Relaxed structures from a DFT study of a vacancy of O at the 180° domain wall on (100) in tetragonal BaTiO3

They can include metastable forms and reference structures, such as a clean host or a free molecule. Learned potentials proposed many of the starting structures, and made any amorphous part.

The defect with the wall at one place (Ba36O107Ti36, charge +2), relaxed in r2SCAN+rVV10:
179
Lattice="8.3186 0 0 0 7.8106 0 -0.0004 0 35.1627" pbc="T T T"
O 2.057 1.972 0.003
O 6.216 1.972 0.003
O 2.056 5.877 0.002
O 6.216 5.877 0.003
Ti 1.925 1.972 1.938
Ti 6.083 1.972 1.937
Ti 1.924 5.878 1.929
Ti 6.082 5.878 1.939
O 2.106 0.018 1.957
O 6.264 0.019 1.956
O 0.097 1.972 1.956
O 4.255 1.972 1.956
O 2.106 3.925 1.957
O 6.264 3.924 1.956
O 0.097 5.877 1.955
O 4.255 5.877 1.956
Ba 4.083 0.021 3.892
Ba 8.237 0.021 3.891
O 2.106 1.972 3.917
O 6.264 1.972 3.914
Ba 4.083 3.923 3.892
Ba 8.237 3.923 3.891
O 2.107 5.877 3.912
O 6.264 5.877 3.915
Ti 1.926 1.972 5.828
Ti 6.084 1.972 5.826
Ti 1.924 5.877 5.801
Ti 6.082 5.877 5.828
O 2.106 0.019 5.872
O 6.264 0.02 5.869
O 0.103 1.972 5.857
O 4.26 1.972 5.859
O 2.106 3.926 5.872
O 6.264 3.924 5.869
O 0.102 5.877 5.854
O 4.259 5.877 5.857
Ba 4.095 0.025 7.79
Ba 8.241 0.025 7.786
O 2.111 1.972 7.838
O 6.277 1.972 7.825
Ba 4.095 3.919 7.79
Ba 8.241 3.919 7.786
O 2.115 5.878 7.813
O 6.269 5.877 7.829
Ti 1.938 1.971 9.734
Ti 6.105 1.972 9.726
Ti 1.93 5.876 9.656
Ti 6.092 5.878 9.729
O 2.118 0.017 9.791
O 6.277 0.018 9.784
O 0.113 1.972 9.776
O 4.275 1.972 9.768
O 2.118 3.928 9.791
O 6.277 3.925 9.784
O 0.109 5.877 9.757
O 4.266 5.877 9.768
Ba 4.131 0.043 11.688
Ba 8.241 0.025 11.701
O 6.295 1.971 11.731
Ba 4.131 3.902 11.687
Ba 8.241 3.919 11.701
O 2.116 5.878 11.694
O 2.137 1.972 11.781
O 6.267 5.877 11.758
Ti 2.012 5.878 13.455
Ti 6.118 1.973 13.645
O 6.28 0.011 13.677
O 0.14 1.972 13.681
Ti 1.963 1.973 13.689
O 4.291 1.972 13.664
O 6.28 3.932 13.677
O 0.202 5.877 13.743
O 4.204 5.877 13.729
Ti 6.071 5.878 13.67
O 2.161 3.987 13.804
O 2.161 7.767 13.804
Ba 8.235 0.035 15.627
Ba 4.189 0.078 15.627
O 2.157 1.972 15.626
O 6.289 1.971 15.626
Ba 4.189 3.866 15.627
Ba 8.235 3.909 15.627
O 6.27 5.877 15.626
O 2.157 3.987 17.447
O 2.157 7.768 17.447
O 0.196 5.877 17.509
O 4.2 5.877 17.522
O 6.276 0.011 17.574
O 0.136 1.972 17.571
Ti 1.959 1.971 17.565
O 4.286 1.972 17.588
Ti 6.113 1.973 17.609
O 6.276 3.932 17.574
Ti 6.066 5.878 17.585
Ti 2.006 5.877 17.798
O 2.129 1.972 19.47
O 6.286 1.971 19.521
O 6.257 5.877 19.494
Ba 4.123 0.042 19.567
Ba 8.233 0.025 19.554
Ba 4.123 3.902 19.567
Ba 8.233 3.918 19.554
O 2.106 5.877 19.558
O 2.11 0.016 21.466
O 6.269 0.018 21.472
O 0.101 1.972 21.474
Ti 1.931 1.972 21.522
O 4.261 1.972 21.483
Ti 6.096 1.972 21.529
O 2.11 3.927 21.466
O 6.269 3.925 21.472
O 0.096 5.877 21.493
O 4.252 5.877 21.484
Ti 6.084 5.877 21.527
Ti 1.922 5.877 21.599
O 2.055 1.972 23.418
O 6.219 1.971 23.43
O 2.049 5.877 23.444
O 6.21 5.877 23.427
Ba 4.134 0.024 23.469
Ba 8.279 0.027 23.47
Ba 4.134 3.92 23.469
Ba 8.279 3.917 23.47
O 2 0.018 25.384
O 6.16 0.019 25.386
Ti 2.183 1.972 25.435
O 4.013 1.972 25.403
Ti 6.343 1.972 25.438
O 8.173 1.972 25.407
O 2 3.925 25.384
O 6.16 3.924 25.386
O 4.011 5.877 25.409
Ti 6.344 5.878 25.435
O 8.172 5.877 25.405
Ti 2.184 5.878 25.461
O 2.009 1.971 27.343
O 6.167 1.972 27.346
O 2.006 5.877 27.349
O 6.168 5.877 27.345
Ba 0.03 0.021 27.369
Ba 4.194 0.021 27.37
Ba 0.03 3.923 27.369
Ba 4.194 3.923 27.37
O 2.013 0.018 29.3
O 6.173 0.019 29.301
Ti 2.194 1.972 29.325
O 4.016 1.972 29.308
Ti 6.354 1.972 29.326
O 8.176 1.972 29.307
O 2.013 3.925 29.3
O 6.173 3.924 29.301
Ti 2.194 5.878 29.334
O 4.016 5.877 29.309
Ti 6.355 5.878 29.325
O 8.176 5.877 29.308
Ba 0.034 0.02 31.264
Ba 4.196 0.02 31.264
O 2.01 1.972 31.254
O 6.169 1.971 31.255
Ba 0.034 3.924 31.264
Ba 4.196 3.924 31.264
O 2.009 5.877 31.255
O 6.169 5.877 31.255
O 2.007 0.019 33.213
O 6.167 0.019 33.213
Ti 2.189 1.972 33.21
O 4.016 1.972 33.207
Ti 6.349 1.972 33.21
O 8.176 1.972 33.207
O 2.007 3.925 33.213
O 6.167 3.924 33.213
Ti 2.189 5.877 33.21
O 4.016 5.877 33.207
Ti 6.349 5.878 33.21
O 8.177 5.877 33.207
Ba 4.136 0.02 35.159
Ba 8.292 0.02 35.159
Ba 4.136 3.924 35.159
Ba 8.292 3.924 35.159
